Relaxed structures from a DFT study of B on Ga's site next to a vacancy of As in GaAs (F-43m)

They can include metastable forms, forms that only their symmetry keeps from distorting, and reference structures, such as a clean host or a free molecule. Many lattices were held, and may come from another functional. Learned potentials proposed many of the starting structures, and made any amorphous part.

A supercell with the defect (107 As, 1 B and 107 Ga atoms, charge +1), relaxed in r2SCAN:
215
Lattice="0 0 -17.0037 17.0042 0 0 0 -17.0043 0" pbc="T T T"
Ga 14.14 -14.185 -16.995
Ga 11.324 -11.343 -16.996
Ga 11.221 -5.645 -16.989
Ga 5.728 -0.07 -16.977
Ga 16.998 0 -17.001
Ga 10.966 -0.046 -16.587
As 7.2 -4.134 -15.799
As 1.417 -15.588 -15.59
As 7.157 -15.632 -15.606
As 12.706 -15.587 -15.56
As 4.273 -12.778 -15.592
As 9.918 -12.765 -15.588
As 15.578 -12.759 -15.584
As 1.426 -9.92 -15.589
As 7.078 -9.926 -15.589
As 12.753 -9.922 -15.59
As 4.263 -7.069 -15.594
As 9.913 -7.135 -15.593
As 15.586 -7.086 -15.591
As 12.749 -4.267 -15.621
As 1.412 -4.247 -15.589
As 4.24 -1.418 -15.597
As 15.58 -1.414 -15.584
Ga 8.916 -0.041 -14.536
Ga 8.518 -5.645 -14.285
Ga 5.758 -2.773 -14.253
Ga 2.833 -16.999 -14.174
Ga 14.188 -16.962 -14.19
Ga 0.009 -14.163 -14.17
Ga 5.71 -14.207 -14.187
Ga 2.854 -11.347 -14.178
Ga 8.51 -11.343 -14.183
Ga 14.191 -11.316 -14.167
Ga 0.02 -8.492 -14.169
Ga 5.677 -8.493 -14.18
Ga 11.348 -8.525 -14.158
Ga 14.183 -5.689 -14.156
Ga 2.858 -5.641 -14.179
Ga 0.001 -2.827 -14.172
Ga 11.378 -14.121 -14.129
Ga 11.592 -3.043 -13.915
As 7.29 -1.353 -12.963
As 4.275 -15.598 -12.773
As 9.947 -15.584 -12.798
As 1.431 -12.755 -12.754
As 7.093 -12.76 -12.767
As 4.26 -9.915 -12.762
As 9.916 -9.922 -12.753
As 1.438 -7.065 -12.761
As 7.097 -7.031 -12.807
As 9.886 -4.267 -12.757
As 4.324 -4.211 -12.819
As 15.59 -4.249 -12.755
As 1.421 -1.415 -12.757
As 15.596 -15.576 -12.745
As 12.779 -12.704 -12.727
As 15.606 -9.907 -12.749
As 12.757 -7.095 -12.749
As 12.793 -1.358 -12.713
Ga 5.776 -0.014 -11.451
Ga 8.511 -14.183 -11.365
Ga 8.502 -8.477 -11.369
Ga 5.677 -5.646 -11.361
Ga 2.877 -2.824 -11.371
Ga 8.489 -2.78 -11.373
Ga 0.011 -17.001 -11.335
Ga 11.316 -16.962 -11.318
Ga 2.855 -14.179 -11.342
Ga 14.179 -14.154 -11.327
Ga 0.014 -11.337 -11.333
Ga 5.676 -11.34 -11.348
Ga 11.34 -11.316 -11.315
Ga 2.842 -8.498 -11.344
Ga 14.186 -8.503 -11.32
Ga 0.014 -5.664 -11.334
Ga 11.351 -5.689 -11.324
Ga 14.2 -2.845 -11.306
As 7.094 -4.226 -9.951
As 4.311 -1.4 -9.984
As 1.429 -15.588 -9.919
As 7.102 -15.598 -9.947
As 12.761 -15.576 -9.91
As 4.261 -12.755 -9.924
As 9.923 -12.758 -9.927
As 15.597 -12.749 -9.909
As 1.424 -9.914 -9.92
As 7.092 -9.911 -9.938
As 12.758 -9.906 -9.9
As 4.261 -7.073 -9.938
As 9.915 -7.085 -9.92
As 15.594 -7.074 -9.912
As 1.437 -4.233 -9.937
As 12.752 -4.249 -9.916
As 9.922 -1.414 -9.926
As 15.6 -1.409 -9.906
Ga 14.171 -17.001 -8.491
Ga 0.008 -14.174 -8.494
Ga 5.677 -14.185 -8.516
Ga 11.336 -14.163 -8.493
Ga 2.838 -11.34 -8.507
Ga 8.503 -11.34 -8.506
Ga 14.173 -11.337 -8.488
Ga 0.002 -8.503 -8.5
Ga 5.669 -8.503 -8.52
Ga 11.337 -8.493 -8.482
Ga 2.833 -5.666 -8.516
Ga 14.172 -5.664 -8.488
Ga 8.502 -5.648 -8.521
Ga 0.013 -2.834 -8.489
Ga 5.671 -2.825 -8.524
Ga 11.334 -2.827 -8.501
Ga 2.866 -0.005 -8.525
Ga 8.505 0.001 -8.508
As 4.261 -15.593 -7.086
As 9.916 -15.588 -7.085
As 15.587 -15.588 -7.073
As 1.419 -12.753 -7.083
As 7.091 -12.773 -7.083
As 12.752 -12.755 -7.07
As 4.253 -9.919 -7.094
As 9.917 -9.919 -7.075
As 15.586 -9.914 -7.078
As 1.414 -7.078 -7.088
As 7.085 -7.078 -7.106
As 12.745 -7.065 -7.064
As 4.248 -4.242 -7.102
As 9.917 -4.247 -7.09
As 15.569 -4.233 -7.065
As 1.425 -1.409 -7.077
As 7.083 -1.415 -7.094
As 12.749 -1.415 -7.081
Ga 11.332 -17 -5.669
Ga 2.831 -14.179 -5.671
Ga 5.664 -11.351 -5.681
Ga 16.999 -11.34 -5.664
Ga 2.824 -8.509 -5.678
Ga 8.49 -8.488 -5.672
Ga 14.163 -8.499 -5.66
Ga 5.648 -5.679 -5.698
Ga 16.991 -5.666 -5.669
Ga 2.839 -2.837 -5.663
Ga 8.494 -2.833 -5.683
Ga 5.679 -0.004 -5.661
Ga 8.501 -14.201 -5.64
Ga 14.165 -14.179 -5.646
Ga 11.328 -11.347 -5.648
Ga 11.327 -5.641 -5.645
Ga 14.135 -2.824 -5.625
Ga 16.981 -0.005 -5.636
As 4.25 -12.764 -4.253
As 7.08 -9.921 -4.268
As 4.239 -7.085 -4.264
As 7.069 -4.26 -4.281
As 1.4 -4.242 -4.254
As 9.909 -1.418 -4.262
As 1.416 -15.593 -4.241
As 7.095 -15.638 -4.199
As 12.734 -15.598 -4.228
As 9.915 -12.778 -4.228
As 15.583 -12.755 -4.241
As 1.408 -9.919 -4.249
As 12.745 -9.915 -4.242
As 9.913 -7.069 -4.239
As 15.569 -7.073 -4.241
As 12.688 -4.212 -4.178
As 4.263 -1.418 -4.239
As 15.522 -1.4 -4.191
Ga 5.642 -8.524 -2.86
Ga 2.804 -5.679 -2.854
Ga 5.67 -14.183 -2.833
Ga 11.319 -14.208 -2.792
Ga 16.99 -14.185 -2.825
Ga 2.821 -11.351 -2.838
Ga 8.496 -11.334 -2.848
Ga 14.158 -11.34 -2.827
Ga 11.327 -8.493 -2.825
Ga 16.986 -8.503 -2.834
Ga 8.444 -5.677 -2.846
Ga 14.145 -5.646 -2.826
Ga 5.658 -2.881 -2.844
Ga 16.982 -2.825 -2.831
Ga 8.529 -0.069 -2.774
Ga 2.842 -0.003 -2.824
Ga 11.253 -2.773 -2.744
Ga 14.055 -0.014 -2.726
As 4.303 -15.638 -1.407
As 15.559 -15.598 -1.401
As 1.418 -12.773 -1.411
As 12.739 -12.76 -1.409
As 7.067 -12.731 -1.435
As 4.234 -9.921 -1.423
As 9.917 -9.926 -1.424
As 15.568 -9.912 -1.41
As 1.396 -7.078 -1.418
As 7.067 -7.114 -1.436
As 12.699 -7.031 -1.406
As 4.221 -4.26 -1.433
As 15.556 -4.226 -1.408
As 1.408 -1.415 -1.42
As 9.901 -15.633 -1.344
As 9.707 -4.134 -1.302
As 7.201 -1.628 -1.302
As 12.542 -1.354 -1.212
B 8.14 -3.199 -0.362
Ga 5.656 -5.677 -0.058
Ga 2.862 -14.2 -0.002
Ga 8.471 -14.15 -0.032
Ga 5.655 -11.334 -0.006
Ga 17 -11.341 0.001
Ga 2.83 -8.488 -0.013
Ga 8.484 -8.532 -0.018
Ga 14.137 -8.478 0
Ga 16.986 -5.648 -0.001
Ga 2.819 -2.833 -0.008
Ga 14.133 -2.78 -0.014
